Relaxed structures from a DFT study of interstitial H in amorphous In-Ga-Zn oxide (In:Ga:Zn = 10:1:1)

They can include metastable forms and reference structures, such as a clean host or a free molecule. Learned potentials proposed many of the starting structures, and made any amorphous part.

A periodic cell (Ga6HIn60O105Zn6, charge +1), relaxed in HSE06:
178
Lattice="13.2396 0 0 0 13.2396 0 0 0 13.2396" pbc="T T T"
O 12.783 6.113 0.002
O 9.76 10.242 0.042
O 0.834 3.306 0.443
In 8.433 3.559 0.44
In 6.23 9.7 0.422
Zn 9.148 12.076 0.444
O 9.364 1.652 0.516
O 4.994 7.845 0.474
In 0.836 7.91 0.573
In 2.111 11.403 0.617
O 7.039 11.753 0.579
O 11.414 12.542 0.683
O 5.938 1.038 0.855
O 8.02 5.82 0.897
O 3.358 2.8 1.024
O 1.55 0.317 1.146
In 6.032 6.031 1.055
O 2.537 6.709 1.129
In 11.12 5.522 1.231
O 6.462 3.729 1.343
In 9.475 8.478 1.34
O 3.88 12.257 1.344
O 2.27 9.438 1.462
O 0.231 11.047 1.542
In 3.25 4.809 1.719
O 7.541 8.799 1.723
O 11.994 1.688 1.756
In 12.939 13.029 2.112
O 9.605 3.948 2.189
In 3.794 8.188 2.332
O 5.109 9.991 2.292
In 7.07 13.216 2.261
In 3.04 1.274 2.393
In 0.147 3.223 2.351
O 9.067 12.574 2.436
In 9.904 1.809 2.549
O 10.682 9.661 2.546
O 10.251 6.866 2.648
O 0.061 7.822 2.561
O 4.819 5.849 2.77
O 12.173 4.74 2.948
Ga 4.337 11.566 3.029
Ga 6.447 3.019 3.068
O 7.788 1.748 3.199
O 1.778 4.719 3.173
In 1.013 9.756 3.183
In 8.775 5.465 3.349
Zn 6.595 8.956 3.375
O 4.784 2.37 3.455
O 1.403 2.077 3.575
In 9.544 10.942 3.595
In 11.585 8.19 3.761
O 5.923 12.323 3.819
O 3.448 13.218 3.884
In 1.007 6.502 4.005
O 2.853 10.753 3.952
O 7.657 7.048 4.057
O 2.307 8.116 4.054
O 0.218 12.795 4.11
O 4.976 8.172 4.193
O 7.02 4.354 4.271
O 10.807 1.481 4.352
O 7.91 9.931 4.522
In 5.739 6.242 4.689
O 12.834 9.768 4.657
In 1.902 3.58 5.018
In 4.713 1.21 5.144
In 11.657 4.705 5.097
O 12.393 6.668 5.064
In 12.783 1.224 5.179
O 9.62 4.754 5.194
In 2.043 12.323 5.229
O 10.445 11.712 5.251
In 3.505 9.243 5.398
O 13.069 3.265 5.508
O 10.407 8.674 5.47
In 6.812 11.372 5.536
In 9.786 0.381 5.748
In 8.455 8.061 5.736
O 1.725 5.513 5.791
In 8.035 3.594 6.019
O 7.865 12.997 6.076
O 3.27 2.572 6.186
O 6.235 2.226 6.327
O 4.815 5.218 6.32
In 11.538 10.322 6.266
O 5.148 10.4 6.262
O 6.588 7.407 6.44
O 3.772 13.189 6.487
O 0.947 0.332 6.627
O 2.454 10.736 6.663
Zn 11.623 7.415 6.827
O 11.568 0.639 6.911
O 9.081 2.044 6.961
In 3.1 6.146 7.127
O 3.763 8.048 7.134
O 7.628 10.049 7.404
In 4.883 3.388 7.474
O 11.551 5.516 7.47
O 12.643 9.012 7.482
O 9.512 7.476 7.607
In 5.669 8.868 7.699
In 7.319 0.865 7.824
O 7.787 4.749 7.784
H 7.446 10.924 7.821
In 4.234 11.649 7.809
In 2.493 1.091 7.852
Zn 6.392 6.077 7.87
Zn 1.238 9.909 7.863
Ga 12.876 13.169 8.086
O 6.307 12.294 8.264
O 10.511 10.674 8.351
In 10.567 1.948 8.548
In 9.624 5.549 8.499
In 13.081 4.824 8.656
O 0.121 11.421 8.669
O 12.609 2.839 8.761
O 1.851 5.604 8.794
In 8.977 9.116 8.824
O 3.428 2.645 8.871
O 5.024 4.987 8.989
O 6.982 7.856 9.032
O 6.199 2.203 9.069
O 3.543 13.013 9.225
O 8.841 0.613 9.348
O 0.931 0.681 9.294
O 4.87 10.147 9.263
O 11.605 0.356 9.506
O 9.859 3.648 9.496
O 2.071 9.22 9.451
In 12.096 9.667 9.504
O 12.886 7.751 9.974
In 10.152 12.136 9.975
In 4.582 1.241 10.25
In 6.514 3.924 10.249
In 3.136 4.252 10.206
O 8.319 10.753 10.212
In 6.338 11.379 10.188
In 1.647 7.378 10.257
Ga 13.149 1.942 10.358
O 10.319 8.799 10.446
O 10.004 6.056 10.527
O 12.457 5.096 10.655
In 0.643 12.207 10.656
In 6.18 7.518 10.859
O 1.439 3.022 11.006
Ga 10.791 4.204 11.014
O 4.212 7.637 10.952
In 3.41 9.744 10.981
O 6.238 0.022 11.137
O 12.016 11.177 11.063
O 4.727 3.231 11.215
O 7.005 5.655 11.214
In 8.106 1.012 11.309
O 11.662 2.566 11.459
O 2.288 5.689 11.489
In 11.628 7.294 11.54
Zn 9.006 9.597 11.674
O 2.122 11.29 11.791
O 0.165 0.656 11.865
O 7.442 2.853 11.879
O 9.614 12.984 11.887
O 5.159 10.659 11.987
O 7.548 8.366 12.143
O 3.751 0.89 12.18
In 0.563 4.635 12.186
In 8.704 6.325 12.176
O 2.175 8.248 12.161
Ga 3.521 6.893 12.642
In 1.855 1.674 12.741
O 10.081 4.54 12.727
O 12.572 8.833 12.76
In 11.277 1.095 12.867
In 5.198 12.676 12.973
In 5.162 2.758 13.189
O 4.454 5.224 13.189
O 10.27 7.238 13.155
In 11.857 10.655 13.196

A periodic cell (Ga6HIn60O105Zn6, charge +1), relaxed in r2SCAN:
178
Lattice="13.2396 0 0 0 13.2396 0 0 0 13.2396" pbc="T T T"
O 5.027 7.81 0.386
In 6.271 9.71 0.447
Zn 9.157 12.146 0.371
O 1.101 3.502 0.547
In 8.45 3.56 0.459
In 0.816 7.916 0.524
O 7.063 11.762 0.529
O 9.379 1.672 0.566
O 11.402 12.593 0.619
O 6.047 1.059 0.727
In 2.14 11.43 0.663
O 8.005 5.915 0.988
In 5.978 5.96 1.024
O 3.465 2.68 1.13
O 2.492 6.691 1.066
O 1.571 0.346 1.239
In 11.128 5.572 1.262
In 9.492 8.54 1.305
O 6.466 3.756 1.364
O 2.257 9.413 1.43
O 3.903 12.332 1.404
O 0.217 11.065 1.519
In 3.108 4.737 1.621
O 12.026 1.773 1.709
O 7.672 9.163 1.878
In 12.894 13.066 2.063
In 7.124 0.02 2.164
O 9.623 4.015 2.22
In 3.771 8.107 2.308
O 5.058 9.955 2.265
In 0.161 3.261 2.376
O 9.111 12.637 2.387
O 13.199 7.853 2.512
O 10.659 9.773 2.545
In 3.081 1.24 2.596
In 9.921 1.854 2.562
O 10.223 6.937 2.64
O 4.707 5.898 2.709
O 12.246 4.849 2.995
Ga 4.371 11.546 3.044
Ga 6.439 3.06 3.088
In 0.963 9.71 3.139
O 1.791 4.716 3.227
O 7.778 1.78 3.255
In 8.71 5.579 3.32
Zn 6.545 9.029 3.443
In 9.297 10.922 3.543
O 4.882 2.235 3.579
O 1.347 2.057 3.655
O 5.954 12.374 3.705
In 11.495 8.293 3.783
O 2.809 10.717 3.881
In 0.845 6.479 3.952
O 2.235 8.062 4.042
O 7.575 7.155 4.066
O 0.065 12.784 4.08
O 3.483 13.161 4.128
O 4.931 8.183 4.201
O 10.826 1.53 4.348
O 6.968 4.424 4.267
O 7.743 10.035 4.624
In 5.648 6.224 4.662
O 12.821 9.864 4.676
In 5.425 0.797 4.966
In 1.835 3.634 5.08
O 12.257 6.763 5.061
In 1.846 12.236 5.081
In 12.795 1.259 5.181
In 11.604 4.764 5.171
O 9.551 4.865 5.202
In 3.48 9.239 5.348
O 10.142 11.699 5.3
O 10.309 8.754 5.485
O 12.986 3.285 5.558
In 9.718 0.431 5.673
In 8.335 8.115 5.825
O 1.377 5.553 5.857
O 7.61 13.235 5.857
In 8.022 3.69 6.045
O 4.374 5.12 5.978
In 7.034 11.278 6.179
O 2.992 2.563 6.34
O 5.114 10.363 6.325
In 11.443 10.398 6.255
O 6.286 2.366 6.418
O 6.469 7.136 6.493
O 1.003 0.255 6.598
O 2.388 10.789 6.606
O 4.395 0.153 6.7
Zn 11.528 7.457 6.824
O 11.582 0.574 6.895
O 9.148 2.099 6.904
In 2.922 6.219 6.989
O 3.657 8.092 7.132
In 4.692 3.454 7.233
O 7.658 9.626 7.296
H 5.09 0.12 7.393
O 11.55 5.478 7.427
O 12.611 9.041 7.443
O 9.553 7.418 7.624
In 5.652 8.731 7.701
In 7.413 0.971 7.806
In 2.509 1.116 7.834
Zn 1.172 9.878 7.805
In 4.035 11.429 7.837
O 7.814 4.669 7.946
Zn 6.497 6.069 8.094
O 6.357 12.318 8.133
Ga 12.916 13.15 8.084
O 10.528 10.711 8.333
In 10.658 1.944 8.491
In 9.674 5.509 8.522
In 13.13 4.827 8.578
O 0.156 11.419 8.682
O 12.685 2.83 8.751
O 1.896 5.585 8.769
In 8.998 9.116 8.806
O 3.599 2.562 8.899
O 5.066 4.899 8.857
O 6.959 7.77 9.128
O 8.97 0.557 9.21
O 3.541 12.933 9.16
O 0.992 0.682 9.278
O 4.901 10.079 9.266
O 6.52 2.004 9.395
O 2.093 9.293 9.405
O 9.912 3.586 9.535
In 12.118 9.681 9.495
O 11.703 0.404 9.554
O 12.92 7.758 9.917
In 10.205 12.162 9.985
In 6.388 11.34 10.068
In 4.623 1.192 10.245
In 6.563 3.948 10.21
In 3.181 4.232 10.178
In 1.697 7.391 10.184
O 8.362 10.744 10.189
Ga 13.214 1.932 10.365
O 10.345 8.79 10.428
O 9.992 6.037 10.547
O 12.47 5.137 10.592
In 0.688 12.22 10.671
O 4.175 7.571 10.87
O 1.502 3.006 11.024
Ga 10.823 4.222 11.03
In 6.158 7.582 10.999
In 3.413 9.741 11.017
In 8.006 1.091 11.073
O 12.02 11.211 11.053
O 6.226 13.15 11.093
O 4.77 3.236 11.187
O 6.934 5.668 11.332
O 2.277 5.682 11.447
In 11.647 7.278 11.495
O 11.827 2.683 11.553
Zn 9.041 9.607 11.653
O 2.152 11.306 11.828
O 9.565 13.119 11.826
O 0.237 0.677 11.894
O 7.476 2.91 11.905
O 5.167 10.605 11.989
In 0.546 4.607 12.146
O 2.174 8.256 12.117
O 3.77 0.861 12.158
In 8.701 6.315 12.216
O 7.591 8.409 12.235
Ga 3.485 6.847 12.585
O 10.088 4.556 12.747
O 12.576 8.85 12.689
In 11.238 1.149 12.822
In 1.926 1.693 12.829
In 5.216 12.648 12.954
O 10.283 7.266 13.141
In 5.197 2.771 13.16
O 4.391 5.149 13.156
O 12.772 6.106 13.209
O 9.784 10.306 13.233
In 11.877 10.677 13.188

A periodic cell (Ga6HIn60O105Zn6, charge +1), relaxed in HSE06:
178
Lattice="13.2396 0 0 0 13.2396 0 0 0 13.2396" pbc="T T T"
O 9.764 10.278 0.006
O 4.979 7.823 0.437
In 6.217 9.689 0.428
Zn 9.12 12.11 0.366
O 1.03 3.433 0.507
In 8.433 3.588 0.451
In 0.819 7.917 0.542
O 7.035 11.721 0.548
O 9.363 1.699 0.597
In 2.12 11.427 0.644
O 11.422 12.595 0.61
O 6.035 1.036 0.712
O 7.989 5.83 0.867
In 5.999 6.008 1.05
O 3.45 2.728 1.145
O 2.498 6.696 1.097
O 1.581 0.357 1.238
In 11.112 5.569 1.245
In 9.441 8.522 1.319
O 6.452 3.741 1.375
O 2.241 9.427 1.437
O 3.885 12.297 1.361
O 0.216 11.081 1.525
O 12.008 1.761 1.732
In 3.182 4.779 1.683
O 7.523 8.85 1.771
In 12.909 13.08 2.053
In 7.12 0.019 2.152
O 9.579 4.017 2.232
In 3.766 8.154 2.314
O 5.058 9.983 2.282
In 0.155 3.263 2.35
O 9.088 12.608 2.369
O 13.211 7.861 2.528
In 3.057 1.284 2.595
In 9.904 1.89 2.583
O 10.213 6.914 2.632
O 10.587 9.733 2.567
O 4.764 5.875 2.74
O 12.208 4.81 2.962
Ga 4.351 11.575 3.024
Ga 6.448 3.071 3.099
In 0.958 9.729 3.143
O 1.779 4.738 3.208
O 7.76 1.762 3.257
In 8.753 5.548 3.392
Zn 6.551 9.054 3.427
O 1.351 2.096 3.637
O 4.881 2.259 3.588
In 9.371 10.98 3.593
O 5.94 12.403 3.686
In 11.491 8.273 3.77
O 2.802 10.737 3.893
In 0.884 6.513 3.952
O 2.247 8.099 4.036
O 7.622 7.117 4.112
O 0.101 12.816 4.07
O 3.474 13.177 4.08
O 4.94 8.182 4.188
O 10.808 1.485 4.348
O 6.995 4.406 4.303
O 12.787 9.861 4.644
O 7.78 10.058 4.572
In 5.676 6.239 4.683
In 5.443 0.81 4.934
O 12.277 6.749 5.039
In 1.813 3.648 5.065
In 1.871 12.266 5.087
In 12.78 1.254 5.183
O 9.597 4.793 5.216
In 11.636 4.764 5.151
In 3.498 9.259 5.338
O 10.199 11.708 5.341
O 12.985 3.277 5.537
O 10.328 8.727 5.49
In 9.736 0.43 5.719
O 1.422 5.575 5.821
In 8.353 8.113 5.837
O 7.647 13.211 5.875
O 4.413 5.15 6.017
In 8.036 3.668 6.073
In 7.055 11.268 6.153
O 5.142 10.372 6.296
In 11.459 10.357 6.262
O 6.278 2.346 6.439
O 2.943 2.635 6.387
O 6.473 7.164 6.492
O 4.367 0.187 6.631
O 1.003 0.265 6.597
O 2.431 10.826 6.617
Zn 11.561 7.446 6.824
O 11.594 0.597 6.903
O 9.137 2.074 6.941
In 2.93 6.224 6.996
O 3.665 8.095 7.097
In 4.69 3.462 7.232
O 7.686 9.632 7.263
H 4.985 0.309 7.365
O 11.588 5.494 7.447
O 12.637 9.045 7.453
O 9.562 7.424 7.637
In 5.648 8.752 7.676
In 7.403 0.942 7.821
In 2.47 1.16 7.847
Zn 1.221 9.91 7.834
In 4.114 11.494 7.798
O 7.86 4.699 7.91
Zn 6.518 6.067 8.079
O 6.355 12.298 8.12
Ga 12.913 13.148 8.09
O 10.532 10.702 8.339
In 10.655 1.937 8.525
In 9.704 5.521 8.53
In 13.128 4.804 8.615
O 0.157 11.415 8.699
O 12.688 2.815 8.762
O 1.886 5.59 8.763
In 9.003 9.129 8.795
O 3.605 2.574 8.909
O 5.089 4.88 8.859
O 6.94 7.805 9.083
O 3.573 12.998 9.095
O 8.951 0.552 9.238
O 4.894 10.107 9.237
O 0.978 0.676 9.281
O 6.505 1.986 9.402
O 2.11 9.239 9.415
O 11.681 0.368 9.538
O 9.953 3.61 9.52
In 12.107 9.675 9.491
O 12.911 7.774 9.968
In 10.189 12.156 9.996
In 6.386 11.333 10.056
In 6.539 3.915 10.224
In 3.181 4.221 10.182
In 1.675 7.375 10.21
O 8.354 10.74 10.182
In 4.612 1.198 10.257
Ga 13.214 1.932 10.383
O 10.335 8.791 10.421
O 12.505 5.098 10.618
O 10.045 6.035 10.555
In 0.652 12.214 10.681
In 6.165 7.549 10.936
O 4.193 7.603 10.92
O 1.499 3.014 11.023
Ga 10.847 4.211 11.041
In 3.405 9.728 11.01
In 7.982 1.073 11.088
O 12 11.194 11.055
O 6.211 13.129 11.09
O 4.762 3.235 11.22
O 7.001 5.669 11.189
O 2.307 5.678 11.442
O 11.771 2.611 11.524
In 11.641 7.305 11.533
Zn 9.023 9.586 11.651
O 2.124 11.287 11.814
O 9.532 13.105 11.844
O 0.255 0.668 11.882
O 7.49 2.898 11.897
O 5.144 10.6 11.981
O 2.162 8.235 12.13
O 3.761 0.862 12.159
In 0.586 4.634 12.166
In 8.709 6.317 12.169
O 7.569 8.377 12.175
Ga 3.496 6.863 12.615
O 12.564 8.857 12.743
In 1.914 1.682 12.816
O 10.117 4.545 12.755
In 11.188 1.155 12.857
In 5.205 12.633 12.947
O 10.258 7.271 13.146
In 5.184 2.765 13.192
O 4.419 5.188 13.186
O 12.775 6.117 13.211
In 11.854 10.68 13.188

A periodic cell (Ga6HIn60O105Zn6, charge +1), relaxed in r2SCAN:
178
Lattice="13.2396 0 0 0 13.2396 0 0 0 13.2396" pbc="T T T"
O 12.803 6.118 0.01
O 9.774 10.228 0.011
O 4.974 7.859 0.426
In 6.231 9.721 0.419
O 9.308 1.718 0.499
O 0.97 3.38 0.52
In 8.431 3.708 0.494
O 6.244 1.055 0.557
In 0.845 7.916 0.562
O 7.107 11.797 0.59
Zn 9.255 12.013 0.564
In 2.131 11.433 0.661
O 11.359 12.548 0.669
O 8.035 5.88 0.89
O 3.451 2.758 1.006
In 6.038 6.089 1.087
O 2.527 6.694 1.105
O 1.527 0.328 1.153
In 11.138 5.583 1.259
In 9.438 8.497 1.348
O 6.453 3.792 1.417
O 3.922 12.355 1.365
O 2.274 9.445 1.469
O 0.212 11.055 1.528
O 11.956 1.728 1.706
In 3.219 4.783 1.685
O 7.481 8.757 1.734
In 12.899 13.046 2.103
O 9.629 4.001 2.244
In 3.788 8.162 2.347
O 5.096 10.041 2.282
In 7.048 13.196 2.326
In 2.991 1.309 2.427
In 0.111 3.264 2.372
O 0.003 7.851 2.542
O 10.648 9.743 2.526
O 9.101 12.651 2.478
In 9.878 1.825 2.561
O 10.231 6.919 2.66
O 4.766 5.918 2.753
O 12.229 4.848 3.013
Ga 6.431 3.05 3.119
Ga 4.328 11.597 3.067
O 7.772 1.773 3.186
O 1.813 4.713 3.21
In 1.001 9.743 3.191
O 4.813 2.265 3.429
In 8.78 5.537 3.421
Zn 6.56 9.054 3.406
O 1.326 2.078 3.604
In 9.518 10.979 3.682
In 11.531 8.268 3.784
O 2.844 10.721 3.949
O 5.842 12.452 3.901
O 3.333 13.192 3.87
In 0.901 6.478 3.991
O 7.632 7.127 4.091
O 2.27 8.066 4.057
O 0.159 12.768 4.096
O 4.966 8.204 4.204
O 7.003 4.403 4.293
O 10.839 1.585 4.356
O 7.817 10.076 4.487
In 5.691 6.246 4.701
O 12.825 9.813 4.675
In 4.825 0.993 5.07
In 1.922 3.61 5.061
O 12.294 6.739 5.09
In 12.832 1.25 5.152
In 11.657 4.73 5.207
In 1.987 12.278 5.226
O 9.598 4.813 5.269
O 10.449 11.794 5.31
O 10.323 8.809 5.45
In 3.48 9.218 5.406
O 13.071 3.278 5.567
In 9.797 0.478 5.741
In 8.36 8.159 5.814
O 1.513 5.525 5.863
O 7.839 13.127 5.911
In 6.937 11.312 5.966
O 3.229 2.451 6.144
In 8.003 3.66 6.061
O 4.507 5.082 6.053
O 6.22 2.272 6.254
O 5.121 10.34 6.284
In 11.534 10.365 6.306
O 6.504 7.187 6.49
O 3.759 13.115 6.462
O 0.923 0.286 6.626
O 2.4 10.698 6.66
Zn 11.55 7.434 6.842
O 11.596 0.706 6.919
O 9.09 2.126 6.992
In 3.038 6.163 7.063
O 3.721 8.056 7.179
O 7.698 9.714 7.21
In 4.796 3.403 7.353
O 11.559 5.461 7.453
O 12.646 8.992 7.48
O 9.584 7.431 7.599
In 7.254 0.926 7.699
In 5.696 8.806 7.691
In 2.509 1.07 7.806
In 4.154 11.569 7.804
O 7.769 4.676 7.945
Zn 1.2 9.866 7.852
O 6.257 12.302 8.047
Zn 6.455 6.093 8.064
H 8.981 12.437 8.092
Ga 12.875 13.173 8.1
In 10.717 2.04 8.436
O 10.548 10.69 8.35
In 9.648 5.52 8.508
In 13.142 4.888 8.643
O 0.11 11.427 8.682
O 8.958 13.201 8.692
O 3.427 2.637 8.84
O 12.701 2.884 8.768
O 1.899 5.632 8.813
In 8.994 9.141 8.775
O 5.023 4.971 8.881
O 6.224 2.161 9.025
O 7.016 7.824 9.073
O 3.539 12.976 9.231
O 0.951 0.679 9.288
O 4.931 10.137 9.277
O 9.881 3.588 9.533
O 2.056 9.315 9.483
In 12.121 9.653 9.515
O 11.603 0.461 9.56
O 12.928 7.723 9.931
In 6.441 11.443 10.009
In 10.239 12.131 10.098
In 4.604 1.248 10.208
In 6.628 3.883 10.158
In 3.175 4.275 10.174
In 1.711 7.409 10.243
O 8.368 10.732 10.203
Ga 13.191 1.945 10.365
O 10.343 8.776 10.428
O 10.027 6.031 10.524
O 12.474 5.129 10.651
In 0.722 12.206 10.653
In 6.167 7.53 10.899
O 4.186 7.6 10.886
O 1.482 3.018 11.022
Ga 10.817 4.207 11.034
In 3.457 9.77 10.995
O 4.77 3.251 11.132
O 12.03 11.205 11.083
O 6.267 13.234 11.092
O 7.023 5.648 11.165
O 11.789 2.654 11.54
O 2.303 5.69 11.503
In 11.665 7.264 11.517
Zn 9.023 9.57 11.648
O 2.188 11.328 11.83
O 0.188 0.65 11.876
O 9.565 13.076 11.882
O 7.379 2.943 11.977
O 5.183 10.65 12.008
O 3.769 0.888 12.145
In 8.717 6.362 12.148
In 0.568 4.617 12.188
O 2.209 8.28 12.163
O 7.568 8.361 12.164
In 7.83 0.917 12.276
Ga 3.517 6.881 12.624
In 1.897 1.689 12.75
O 12.621 8.84 12.682
In 11.277 1.111 12.824
O 10.117 4.57 12.751
In 5.136 12.646 12.906
In 5.237 2.897 13.127
O 4.492 5.203 13.182
O 10.292 7.274 13.151
In 11.886 10.634 13.218

A periodic cell (Ga6HIn60O105Zn6, charge +1), relaxed in HSE06:
178
Lattice="13.2396 0 0 0 13.2396 0 0 0 13.2396" pbc="T T T"
O 12.805 6.12 0.005
O 9.785 10.221 0.019
In 6.21 9.726 0.438
O 6.226 1.049 0.537
O 9.294 1.716 0.505
O 0.929 3.346 0.48
In 8.418 3.707 0.488
O 4.971 7.867 0.487
In 0.848 7.916 0.577
In 2.115 11.435 0.643
O 7.083 11.797 0.581
Zn 9.243 12.004 0.551
O 11.373 12.558 0.647
O 8.007 5.864 0.83
O 3.441 2.79 1.024
O 1.531 0.343 1.149
In 6.037 6.098 1.108
O 2.539 6.706 1.128
In 11.127 5.579 1.241
In 9.429 8.486 1.349
O 3.9 12.329 1.335
O 6.45 3.779 1.418
O 2.257 9.461 1.475
O 0.21 11.075 1.525
O 11.94 1.724 1.708
In 3.254 4.81 1.725
O 7.483 8.777 1.735
In 12.905 13.061 2.089
O 9.582 3.997 2.243
In 0.105 3.264 2.335
In 3.781 8.209 2.348
O 5.094 10.058 2.298
In 7.045 13.2 2.3
In 2.971 1.34 2.43
O 9.076 12.619 2.462
In 9.864 1.847 2.565
O 10.227 6.899 2.649
O 0.018 7.855 2.554
O 10.598 9.711 2.564
O 4.807 5.875 2.782
O 12.184 4.799 2.97
Ga 4.315 11.623 3.047
Ga 6.439 3.055 3.126
O 7.765 1.761 3.164
O 1.798 4.736 3.198
In 0.993 9.761 3.192
O 4.816 2.284 3.445
Zn 6.562 9.072 3.413
In 8.804 5.521 3.458
O 1.32 2.11 3.576
In 9.494 10.986 3.677
In 11.53 8.25 3.774
O 5.824 12.493 3.855
O 3.324 13.215 3.85
In 0.942 6.511 3.994
O 2.839 10.745 3.951
O 7.657 7.102 4.119
O 2.279 8.106 4.058
O 0.175 12.799 4.08
O 4.965 8.199 4.187
O 10.819 1.512 4.342
O 7.027 4.383 4.32
O 7.821 10.074 4.515
In 5.709 6.256 4.715
O 12.8 9.812 4.652
In 4.843 0.986 5.047
In 1.894 3.614 5.043
In 12.811 1.243 5.149
O 12.323 6.722 5.06
In 11.681 4.736 5.172
In 2 12.303 5.222
O 9.637 4.763 5.258
O 10.41 11.752 5.332
In 3.5 9.246 5.396
O 13.057 3.267 5.539
O 10.347 8.733 5.479
In 9.796 0.449 5.762
O 1.541 5.532 5.834
In 8.363 8.149 5.837
O 7.837 13.119 5.925
In 6.975 11.296 6.015
In 8.027 3.649 6.076
O 4.529 5.12 6.088
O 3.197 2.49 6.15
O 6.208 2.265 6.285
In 11.52 10.33 6.293
O 5.14 10.351 6.288
O 3.765 13.141 6.44
O 6.502 7.21 6.492
O 0.928 0.293 6.62
O 2.416 10.719 6.659
Zn 11.556 7.43 6.83
O 11.603 0.7 6.911
O 9.098 2.105 7
In 3.027 6.181 7.054
O 3.725 8.061 7.145
O 7.709 9.704 7.227
In 4.778 3.415 7.33
O 11.585 5.484 7.463
O 12.65 9.005 7.482
O 9.569 7.431 7.633
In 7.255 0.927 7.709
In 5.681 8.812 7.693
In 2.511 1.086 7.796
In 4.169 11.597 7.785
O 7.817 4.7 7.904
Zn 1.225 9.882 7.872
O 6.268 12.303 8.047
Zn 6.479 6.085 8.056
H 8.961 12.406 8.105
Ga 12.886 13.172 8.097
In 10.737 2.044 8.431
O 10.542 10.681 8.356
In 9.674 5.527 8.523
In 13.139 4.877 8.657
O 0.117 11.426 8.699
O 8.944 13.173 8.692
O 3.449 2.637 8.835
O 12.715 2.878 8.762
O 1.892 5.633 8.799
In 8.996 9.143 8.787
O 5.049 4.939 8.887
O 6.258 2.134 9.075
O 6.978 7.835 9.065
O 3.559 13.008 9.193
O 0.952 0.679 9.28
O 4.929 10.167 9.27
O 11.594 0.447 9.533
O 9.934 3.607 9.512
O 2.103 9.262 9.472
In 12.101 9.657 9.504
O 12.927 7.759 9.978
In 6.445 11.445 9.998
In 10.232 12.139 10.098
In 4.607 1.246 10.212
In 6.589 3.867 10.182
In 3.173 4.261 10.163
O 8.356 10.723 10.208
In 1.695 7.401 10.263
Ga 13.2 1.948 10.365
O 10.338 8.779 10.434
O 10.063 6.028 10.54
O 12.503 5.111 10.658
In 0.699 12.212 10.655
In 6.185 7.511 10.893
O 4.219 7.628 10.95
O 1.484 3.024 11.016
Ga 10.839 4.206 11.04
In 3.456 9.761 10.998
O 7.069 5.646 11.088
O 12.015 11.203 11.075
O 6.254 13.211 11.098
O 4.751 3.245 11.158
O 11.764 2.618 11.518
O 2.325 5.687 11.485
In 11.662 7.291 11.544
Zn 9.013 9.564 11.66
O 2.152 11.305 11.817
O 0.199 0.652 11.859
O 9.538 13.083 11.875
O 7.372 2.94 11.985
O 5.154 10.638 12.032
O 3.756 0.882 12.138
In 8.724 6.351 12.131
In 0.599 4.636 12.19
O 2.197 8.258 12.172
O 7.57 8.336 12.161
In 7.809 0.921 12.268
Ga 3.526 6.891 12.647
In 1.891 1.682 12.736
O 12.607 8.843 12.736
In 11.248 1.125 12.837
O 10.125 4.555 12.758
In 5.123 12.639 12.899
In 5.224 2.894 13.15
O 4.498 5.227 13.203
O 10.278 7.266 13.157
In 11.883 10.649 13.204
